Relaxed structures from a DFT study of Al(N(CH3)2)Cl adsorbed on Al-terminated Al3Ta(110)

They can include metastable forms and reference structures, such as a clean host or a free molecule. Learned potentials proposed many of the starting structures, and made any amorphous part.

A slab (Al67C2ClH6NTa18), relaxed in rev-vdW-DF2 with the first 48 atoms held:
95
Lattice="10.8783 0 0 -2.7196 12.8247 0 0 0 25" pbc="T T F"
Al 1.36 2.138 6
Al 4.079 2.138 6
Al 6.799 2.138 6
Al 9.518 2.138 6
Al -1.36 6.412 6
Al 1.36 6.412 6
Al 4.079 6.412 6
Al 6.799 6.412 6
Al -1.36 10.687 6
Al 1.36 10.687 6
Al 4.079 10.687 6
Al 6.799 10.687 6
Al 0 0 7.36
Ta 2.72 0 7.36
Al 5.439 0 7.36
Ta 8.159 0 7.36
Ta 0 4.275 7.36
Al 2.72 4.275 7.36
Ta 5.439 4.275 7.36
Al 8.159 4.275 7.36
Al 0 8.55 7.36
Ta 2.72 8.55 7.36
Al 5.439 8.55 7.36
Ta 8.159 8.55 7.36
Al 1.36 2.138 8.72
Al 4.079 2.138 8.72
Al 6.799 2.138 8.72
Al 9.518 2.138 8.72
Al -1.36 6.412 8.72
Al 1.36 6.412 8.72
Al 4.079 6.412 8.72
Al 6.799 6.412 8.72
Al -1.36 10.687 8.72
Al 1.36 10.687 8.72
Al 4.079 10.687 8.72
Al 6.799 10.687 8.72
Ta 0 0 10.079
Al 2.72 0 10.079
Ta 5.439 0 10.079
Al 8.159 0 10.079
Al 0 4.275 10.079
Ta 2.72 4.275 10.079
Al 5.439 4.275 10.079
Ta 8.159 4.275 10.079
Ta 0 8.55 10.079
Al 2.72 8.55 10.079
Ta 5.439 8.55 10.079
Al 8.159 8.55 10.079
Al 1.361 2.135 11.413
Al 4.079 2.142 11.417
Al 6.802 2.137 11.414
Al 9.52 2.133 11.41
Al 1.363 6.42 11.391
Al 4.078 6.408 11.446
Al 6.795 6.406 11.394
Al 9.515 6.41 11.409
Al -1.362 10.691 11.413
Al 1.358 10.693 11.396
Al 4.079 10.684 11.414
Al 6.798 10.687 11.415
Ta 2.715 0.003 12.788
Ta 8.159 0.004 12.787
Ta 0.003 4.265 12.779
Ta 5.453 4.282 12.79
Ta 8.153 8.55 12.779
Ta 2.705 8.553 12.816
Al 5.438 0.013 13.023
Al 10.875 0.001 13.009
Al 2.734 4.289 13.03
Al 8.172 4.258 12.992
Al 5.44 8.511 12.982
Al -0.028 8.565 12.967
Al 1.302 6.374 13.987
Al 6.85 6.385 14.004
Al 1.326 10.722 14.026
Al 4.104 10.719 14.045
Al 1.363 2.139 14.052
Al 4.082 2.145 14.06
Al 6.797 2.146 14.055
Al 9.519 2.134 14.052
Al 9.516 6.413 14.052
Al -1.378 10.691 14.053
Al 6.797 10.681 14.055
Al 4.155 6.357 14.21
Al 2.722 8.371 15.45
N 3.919 6.984 16.13
H 5.597 8.297 16.152
H 2.384 5.569 16.556
C 5.129 7.526 16.786
C 3.301 5.973 17.016
H 5.871 6.726 16.962
H 3.998 5.132 17.181
Cl 1.743 9.264 17.155
H 4.871 7.979 17.76
H 3.037 6.416 17.991

A slab (Al67C2ClH6NTa18), relaxed in rev-vdW-DF2 with the first 48 atoms held:
95
Lattice="10.8783 0 0 -2.7196 12.8247 0 0 0 25" pbc="T T F"
Al 1.36 2.138 6
Al 4.079 2.138 6
Al 6.799 2.138 6
Al 9.518 2.138 6
Al -1.36 6.412 6
Al 1.36 6.412 6
Al 4.079 6.412 6
Al 6.799 6.412 6
Al -1.36 10.687 6
Al 1.36 10.687 6
Al 4.079 10.687 6
Al 6.799 10.687 6
Al 0 0 7.36
Ta 2.72 0 7.36
Al 5.439 0 7.36
Ta 8.159 0 7.36
Ta 0 4.275 7.36
Al 2.72 4.275 7.36
Ta 5.439 4.275 7.36
Al 8.159 4.275 7.36
Al 0 8.55 7.36
Ta 2.72 8.55 7.36
Al 5.439 8.55 7.36
Ta 8.159 8.55 7.36
Al 1.36 2.138 8.72
Al 4.079 2.138 8.72
Al 6.799 2.138 8.72
Al 9.518 2.138 8.72
Al -1.36 6.412 8.72
Al 1.36 6.412 8.72
Al 4.079 6.412 8.72
Al 6.799 6.412 8.72
Al -1.36 10.687 8.72
Al 1.36 10.687 8.72
Al 4.079 10.687 8.72
Al 6.799 10.687 8.72
Ta 0 0 10.079
Al 2.72 0 10.079
Ta 5.439 0 10.079
Al 8.159 0 10.079
Al 0 4.275 10.079
Ta 2.72 4.275 10.079
Al 5.439 4.275 10.079
Ta 8.159 4.275 10.079
Ta 0 8.55 10.079
Al 2.72 8.55 10.079
Ta 5.439 8.55 10.079
Al 8.159 8.55 10.079
Al 1.361 2.142 11.445
Al 4.076 2.13 11.391
Al 6.803 2.14 11.409
Al 9.522 2.143 11.394
Al 1.36 6.408 11.417
Al 4.078 6.415 11.413
Al 6.797 6.417 11.41
Al 9.515 6.413 11.415
Al -1.36 10.69 11.414
Al 1.361 10.682 11.396
Al 4.082 10.683 11.413
Al 6.8 10.687 11.415
Ta 8.164 0 12.778
Ta -0.014 4.268 12.791
Ta 5.435 4.285 12.779
Ta 2.723 8.546 12.788
Ta 8.158 8.547 12.787
Ta 0.014 12.821 12.816
Al -0.002 0.038 12.981
Al 2.705 4.261 13.03
Al 8.145 4.292 12.992
Al 0 8.537 13.023
Al 5.442 8.55 13.009
Al 2.746 12.81 12.966
Al 4.136 2.176 13.987
Al 9.466 2.165 14.003
Al -1.386 10.656 14.046
Al 1.393 10.653 14.026
Al 6.801 2.138 14.052
Al -1.358 6.404 14.055
Al 1.356 6.405 14.06
Al 4.075 6.411 14.052
Al 6.798 6.417 14.052
Al 4.096 10.683 14.053
Al 6.8 10.694 14.055
Al 1.282 2.193 14.21
Al 2.715 0.179 15.451
N 1.517 1.566 16.129
H 10.719 0.25 16.155
H 3.049 2.984 16.554
C 0.305 1.028 16.784
H 10.44 1.829 16.951
C 2.133 2.579 17.014
H 1.435 3.418 17.179
Cl 0.978 12.117 17.157
H 0.559 0.583 17.762
H 2.399 2.136 17.989

A slab (Al67C2ClH6NTa18), relaxed in rev-vdW-DF2 with the first 48 atoms held:
95
Lattice="10.8783 0 0 -2.7196 12.8247 0 0 0 25" pbc="T T F"
Al 1.36 2.138 6
Al 4.079 2.138 6
Al 6.799 2.138 6
Al 9.518 2.138 6
Al -1.36 6.412 6
Al 1.36 6.412 6
Al 4.079 6.412 6
Al 6.799 6.412 6
Al -1.36 10.687 6
Al 1.36 10.687 6
Al 4.079 10.687 6
Al 6.799 10.687 6
Al 0 0 7.36
Ta 2.72 0 7.36
Al 5.439 0 7.36
Ta 8.159 0 7.36
Ta 0 4.275 7.36
Al 2.72 4.275 7.36
Ta 5.439 4.275 7.36
Al 8.159 4.275 7.36
Al 0 8.55 7.36
Ta 2.72 8.55 7.36
Al 5.439 8.55 7.36
Ta 8.159 8.55 7.36
Al 1.36 2.138 8.72
Al 4.079 2.138 8.72
Al 6.799 2.138 8.72
Al 9.518 2.138 8.72
Al -1.36 6.412 8.72
Al 1.36 6.412 8.72
Al 4.079 6.412 8.72
Al 6.799 6.412 8.72
Al -1.36 10.687 8.72
Al 1.36 10.687 8.72
Al 4.079 10.687 8.72
Al 6.799 10.687 8.72
Ta 0 0 10.079
Al 2.72 0 10.079
Ta 5.439 0 10.079
Al 8.159 0 10.079
Al 0 4.275 10.079
Ta 2.72 4.275 10.079
Al 5.439 4.275 10.079
Ta 8.159 4.275 10.079
Ta 0 8.55 10.079
Al 2.72 8.55 10.079
Ta 5.439 8.55 10.079
Al 8.159 8.55 10.079
Al 1.357 2.133 11.406
Al 6.8 2.14 11.383
Al 9.52 2.135 11.407
Al 4.064 2.151 11.45
Al -1.355 6.419 11.412
Al 1.365 6.41 11.416
Al 4.079 6.403 11.419
Al 6.801 6.41 11.417
Al -1.365 10.688 11.413
Al 1.355 10.688 11.44
Al 4.075 10.687 11.422
Al 6.796 10.688 11.416
Ta 2.695 0.002 12.762
Al 5.398 0.048 12.795
Ta 0.009 4.279 12.788
Ta 5.447 4.25 12.797
Ta 2.723 8.543 12.781
Ta 8.164 8.545 12.788
Ta 5.422 12.818 12.82
Al 8.178 4.305 12.984
Al 5.45 8.515 12.997
Al 0.008 8.552 13.015
Al 8.144 12.813 13.02
Al 2.733 4.242 13.05
Al 1.352 2.118 14.029
Al 6.844 2.192 13.98
Al 9.546 2.152 14.045
Al -1.355 10.689 14.048
Al -1.353 6.415 14.056
Al 1.376 6.41 14.055
Al 4.083 6.397 14.067
Al 6.798 6.398 14.061
Al 4.077 10.617 14.08
Al 1.4 10.714 14.128
Al 6.817 10.669 14.063
Al 4.086 2.064 14.244
Al 3.055 12.767 15.448
N 4.495 1.34 16.091
H 2.836 0.006 16.18
H 5.987 2.814 16.511
C 3.349 0.738 16.818
C 5.123 2.335 16.997
H 2.622 1.522 17.098
H 4.394 3.126 17.246
Cl 4.156 12.279 17.259
H 3.698 0.241 17.739
H 5.467 1.854 17.926
